Relaxed point defects in Na2HfCl6 (R-3)

Each is one defect in a periodic cell, named by the atoms that it adds and removes. Nearby atoms may have rearranged, and its site needn't be the most stable one. Unless it was free, the lattice is the bulk crystal's, which may come from another functional.

Ca in place of one Na atom (CaCl36Hf6Na11, charge +1), relaxed in r2SCAN+rVV10:
54
Lattice="6.7747 -7.8228 -5.7335 -3.3874 9.7785 -5.7335 6.7747 7.8228 5.7335" pbc="T T T"
Cl 4.31 3.735 -10.062
Cl 5.385 -1.844 -7.132
Cl 5.839 2.102 -7.137
Cl 2.039 3.998 -7.142
Cl 5.682 5.579 -7.136
Na 6.801 -3.926 -5.907
Ca 3.39 1.949 -5.901
Na 0.016 7.855 -5.864
Na 6.769 7.858 -5.921
Hf 6.831 3.943 -5.738
Na 6.832 -0.047 -5.557
Na 3.4 5.94 -5.569
Cl 4.484 -3.638 -4.321
Cl 8.149 -2.091 -4.327
Cl 4.31 -0.136 -4.346
Cl 1.118 2.199 -4.348
Cl 7.843 2.223 -4.335
Cl 4.736 3.797 -4.348
Cl 0.936 5.672 -4.335
Cl 7.677 5.704 -4.318
Cl -2.293 8.08 -4.331
Cl 4.498 8.112 -4.334
Cl 1.391 9.692 -4.318
Cl 8.163 9.673 -4.33
Cl 4.323 11.582 -4.338
Cl 5.843 -1.777 -1.405
Cl 2.014 0.093 -1.411
Cl 8.773 0.112 -1.426
Cl 5.678 1.699 -1.408
Cl 12.465 1.692 -1.41
Cl 2.474 4.062 -1.416
Cl 9.227 4.094 -1.428
Cl 5.395 5.944 -1.406
Cl 2.295 7.537 -1.41
Cl 9.067 7.581 -1.41
Cl 5.877 9.945 -1.398
Cl 2.015 11.815 -1.416
Cl 5.716 13.43 -1.428
Na 3.386 9.734 -0.167
Na 6.746 3.901 -0.134
Hf 0.007 -0.003 -0.012
Hf 6.777 0.016 -0.004
Hf 3.382 5.843 0.001
Hf 10.163 5.803 -0.004
Hf 6.725 11.762 -0.006
Na 10.165 1.92 0.142
Na 3.391 13.717 0.141
Na 3.388 1.95 0.159
Na 6.706 7.782 0.167
Cl 4.471 4.168 1.416
Cl 8.169 5.787 1.397
Cl 4.283 7.647 1.407
Cl 4.768 11.625 1.407
Cl 5.854 6.028 4.324

Ca in place of one Na atom (CaCl36Hf6Na11, charge -1, atomic moments summing to 1.4 μB), relaxed in r2SCAN+rVV10:
54
Lattice="6.7747 -7.8228 -5.7335 -3.3874 9.7785 -5.7335 6.7747 7.8228 5.7335" pbc="T T T"
Cl 4.319 3.742 -10.07
Cl 5.811 2.041 -7.151
Cl 2.081 3.979 -7.174
Cl 5.663 5.604 -7.157
Cl 5.414 -1.832 -7.144
Na 6.759 -3.91 -5.87
Ca 3.389 1.97 -5.866
Na 0 7.805 -5.857
Na 6.783 7.822 -5.895
Hf 6.791 3.924 -5.742
Na 6.816 -0.039 -5.574
Na 3.402 5.914 -5.614
Cl 8.143 9.699 -4.352
Cl 4.474 -3.673 -4.322
Cl 8.154 -2.068 -4.319
Cl 4.333 -0.098 -4.317
Cl 1.119 2.125 -4.324
Cl 7.826 2.185 -4.331
Cl 4.69 3.814 -4.309
Cl 0.993 5.675 -4.326
Cl 7.704 5.728 -4.332
Cl -2.312 8.062 -4.34
Cl 4.486 8.084 -4.342
Cl 1.374 9.687 -4.33
Cl 4.329 11.57 -4.329
Cl 5.836 -1.771 -1.408
Cl 2.033 0.076 -1.398
Cl 8.788 0.092 -1.409
Cl 5.689 1.723 -1.388
Cl 12.481 1.709 -1.412
Cl 2.444 4.06 -1.393
Cl 9.225 4.068 -1.434
Cl 5.396 5.925 -1.414
Cl 2.307 7.568 -1.398
Cl 9.065 7.643 -1.432
Cl 5.869 9.917 -1.41
Cl 2.029 11.817 -1.434
Cl 5.679 13.452 -1.411
Na 6.799 3.919 -0.125
Na 3.387 9.793 -0.139
Hf 6.779 0.014 0.001
Hf 3.386 5.853 -0.003
Hf 10.163 5.851 -0.01
Hf 6.758 11.741 -0.002
Na 10.165 1.969 0.119
Na 6.728 7.783 0.128
Na 3.384 13.669 0.139
Na 3.385 1.949 0.155
Cl 4.481 4.155 1.399
Cl 8.144 5.822 1.41
Cl 4.304 7.656 1.396
Cl 4.75 11.642 1.423
Cl 5.852 6.021 4.322
Hf 6.777 7.813 5.719

Ca in place of one Na atom (CaCl36Hf6Na11, atomic moments summing to 0.7 μB), relaxed in r2SCAN+rVV10:
54
Lattice="6.7747 -7.8228 -5.7335 -3.3874 9.7785 -5.7335 6.7747 7.8228 5.7335" pbc="T T T"
Cl 4.307 3.741 -10.074
Cl 2.061 3.992 -7.158
Cl 5.404 -1.833 -7.14
Cl 5.824 2.075 -7.149
Cl 5.659 5.584 -7.145
Na 6.764 -3.917 -5.901
Ca 3.388 1.958 -5.885
Na 0.003 7.811 -5.862
Na 6.776 7.823 -5.916
Hf 6.811 3.932 -5.739
Na 6.813 -0.038 -5.564
Na 3.393 5.92 -5.579
Cl 8.148 9.684 -4.353
Cl 4.486 -3.66 -4.32
Cl 8.153 -2.082 -4.327
Cl 4.32 -0.116 -4.325
Cl 1.123 2.166 -4.33
Cl 7.839 2.202 -4.335
Cl 4.715 3.801 -4.329
Cl 0.963 5.675 -4.325
Cl 7.692 5.719 -4.324
Cl -2.306 8.077 -4.335
Cl 4.491 8.103 -4.336
Cl 1.384 9.682 -4.327
Cl 4.323 11.574 -4.334
Cl 5.844 -1.771 -1.403
Cl 2.028 0.083 -1.399
Cl 8.781 0.105 -1.412
Cl 5.685 1.708 -1.395
Cl 12.473 1.691 -1.419
Cl 2.46 4.062 -1.402
Cl 9.234 4.075 -1.432
Cl 5.391 5.941 -1.408
Cl 2.304 7.547 -1.402
Cl 9.066 7.61 -1.423
Cl 5.874 9.928 -1.405
Cl 2.023 11.826 -1.425
Cl 5.683 13.442 -1.416
Na 3.39 9.783 -0.159
Na 6.79 3.916 -0.141
Hf 6.779 0.015 0
Hf 3.384 5.848 -0.001
Hf 10.166 5.83 -0.006
Hf 6.742 11.751 -0.002
Na 10.17 1.964 0.134
Na 3.384 1.947 0.161
Na 6.732 7.794 0.152
Na 3.386 13.681 0.154
Cl 4.482 4.167 1.404
Cl 8.153 5.804 1.402
Cl 4.293 7.648 1.399
Cl 4.755 11.632 1.42
Cl 5.858 6.023 4.322
Hf 6.778 7.815 5.717

S in place of one Cl atom (Cl35Hf6Na12S, atomic moments summing to 0.6 μB), relaxed in r2SCAN+rVV10:
54
Lattice="6.7747 -7.8228 -5.7335 -3.3874 9.7785 -5.7335 6.7747 7.8228 5.7335" pbc="T T T"
Cl 4.304 3.739 -10.062
Cl 1.962 4.008 -7.198
S 5.681 5.56 -7.182
Cl 5.4 -1.856 -7.12
Cl 5.963 2.015 -7.117
Na 3.439 1.995 -5.989
Na 6.771 -3.914 -5.88
Na -0.025 7.837 -5.905
Hf 6.886 3.891 -5.804
Na 6.779 7.771 -5.81
Hf 3.388 -1.936 -5.724
Na 3.235 5.967 -5.728
Na 6.788 -0.018 -5.513
Cl 4.762 4.035 -4.55
Cl 1.125 2.228 -4.37
Cl 0.895 5.702 -4.358
Cl 4.412 8.057 -4.36
Cl 4.477 -3.627 -4.318
Cl 8.149 -2.074 -4.316
Cl 4.29 -0.121 -4.342
Cl 7.891 2.188 -4.309
Cl 7.822 5.619 -4.315
Cl -2.288 8.102 -4.324
Cl 1.375 9.692 -4.346
Cl 8.149 9.686 -4.326
Cl 4.339 11.551 -4.316
Cl 5.794 -1.694 -1.47
Cl 2.079 11.849 -1.478
Cl 2 0.107 -1.408
Cl 8.798 0.077 -1.391
Cl 12.463 1.697 -1.407
Cl 5.711 1.766 -1.38
Cl 2.468 4.063 -1.398
Cl 9.227 4.086 -1.365
Cl 5.411 5.905 -1.364
Cl 2.303 7.529 -1.39
Cl 9.069 7.56 -1.411
Cl 5.826 9.921 -1.406
Cl 5.668 13.418 -1.417
Na 3.384 9.746 -0.133
Hf 6.778 0.026 -0.015
Hf 13.542 0 -0.001
Na 6.793 3.925 -0.048
Hf 3.385 5.848 0.015
Hf 6.76 11.718 -0.02
Na 10.175 1.959 0.145
Na 3.379 1.948 0.153
Na 6.779 7.818 0.151
Na 3.432 13.703 0.172
Cl 8.162 5.806 1.436
Cl 4.319 7.632 1.414
Cl 4.763 11.615 1.399
Cl 4.427 4.15 1.466
Cl 5.848 6.025 4.345

S in place of one Cl atom (Cl35Hf6Na12S, charge +2, atomic moments summing to 0.7 μB), loosely relaxed in r2SCAN+rVV10:
54
Lattice="6.7747 -7.8228 -5.7335 -3.3874 9.7785 -5.7335 6.7747 7.8228 5.7335" pbc="T T T"
Cl 6.011 2.858 -7.804
S 5.967 4.863 -7.845
Cl 5.334 -1.612 -7.115
Cl 1.984 4.151 -7.014
Na 6.671 -3.898 -6.379
Na -0.024 7.823 -6.145
Na 3.138 1.933 -5.928
Hf 7.166 4.014 -5.612
Na 6.818 8.147 -5.594
Na 3.068 5.973 -5.2
Na 6.69 -0.405 -4.984
Cl 4.886 3.929 -4.808
Cl 7.691 -5.855 -4.689
Cl 7.826 2.08 -4.464
Cl 1.333 9.678 -4.487
Cl 4.587 -3.544 -4.405
Cl 4.129 -0.05 -4.323
Cl 0.601 5.782 -4.262
Cl 7.728 5.836 -4.278
Cl 4.459 8.083 -4.286
Cl -2.184 8.316 -4.313
Cl 4.31 11.504 -4.301
Cl 8.194 -2.429 -4.218
Cl 1.049 2.299 -4.244
Cl 8.272 9.86 -4.202
Cl 1.88 0.029 -1.599
Cl 12.283 1.578 -1.524
Cl 5.805 1.689 -1.505
Cl 2.519 4.093 -1.546
Cl 5.951 -1.853 -1.421
Cl 8.836 0.091 -1.397
Cl 9.252 4.083 -1.409
Cl 8.915 7.536 -1.388
Cl 5.937 9.867 -1.36
Cl 5.6 13.357 -1.438
Cl 5.406 5.863 -1.255
Cl 2.3 11.912 -1.303
Cl 2.37 15.709 -1.25
Cl 2.124 7.441 -1.209
Na 3.382 1.862 -0.243
Na 3.516 9.597 -0.195
Na 6.827 3.84 -0.067
Hf 6.802 -0.003 -0.04
Hf 10.097 5.893 0.002
Hf 6.688 11.734 0.029
Hf 3.345 5.756 0.052
Na 10.178 2.032 0.252
Na 6.75 7.785 0.385
Na 3.623 13.843 0.408
Cl 4.666 11.535 1.414
Cl 4.401 3.93 1.465
Cl 8.155 5.677 1.464
Cl 4.233 7.505 1.498
Hf 6.736 7.86 5.643

S in place of one Cl atom (Cl35Hf6Na12S, charge +3), loosely relaxed in r2SCAN+rVV10:
54
Lattice="6.7747 -7.8228 -5.7335 -3.3874 9.7785 -5.7335 6.7747 7.8228 5.7335" pbc="T T T"
Hf 3.444 1.996 -11.314
Cl 5.02 -2.145 -7.494
Cl 5.706 2.493 -7.278
Cl 2.012 4.207 -6.95
Cl 2.726 7.821 -6.849
Na 6.649 -0.154 -6.632
Na -0.124 7.766 -6.52
Na 6.615 -4.018 -6.297
Na 3.196 1.929 -5.943
Hf 6.744 3.573 -5.492
S 6.926 6.312 -5.131
Cl 7.914 -1.838 -4.832
Na 2.92 5.838 -4.802
Cl 4.562 -0.15 -4.667
Cl 7.824 1.793 -4.505
Cl 1.33 9.66 -4.457
Cl 7.477 -5.77 -4.36
Cl 4.506 -3.611 -4.377
Cl 0.326 5.772 -4.385
Cl 1.018 2.265 -4.303
Cl 4.721 3.815 -4.27
Cl 5.43 7.25 -4.192
Cl 8.254 9.517 -4.223
Cl 4.2 11.228 -4.174
Cl -1.947 8.446 -4.133
Cl 7.864 5.25 -3.614
Na 10.93 -1.068 -2.297
Cl 2.556 7.433 -1.995
Cl 6.039 9.797 -1.575
Cl 5.568 1.925 -1.464
Cl 2.5 3.988 -1.537
Cl 5.458 13.195 -1.537
Cl 1.992 0.342 -1.357
Cl 12.232 1.373 -1.431
Cl 8.947 7.502 -1.395
Cl 8.723 0.128 -1.277
Cl 5.52 5.69 -1.175
Cl 8.898 3.981 -1.142
Cl 1.754 12.237 -1.111
Cl 2.9 15.563 -1.079
Na 3.415 9.882 -0.855
Hf 6.552 0.237 -0.242
Hf 3.278 5.853 -0.226
Hf 6.653 11.63 -0.09
Hf 10.094 5.851 0.014
Na 6.74 7.831 0.234
Na 3.212 2.036 0.378
Na 10.193 1.825 0.504
Na 6.73 3.981 0.646
Na 3.975 13.84 0.945
Cl 4.081 7.837 1.032
Cl 4.584 11.262 1.207
Cl 4.104 4.407 1.638
Cl 8.271 5.985 1.635
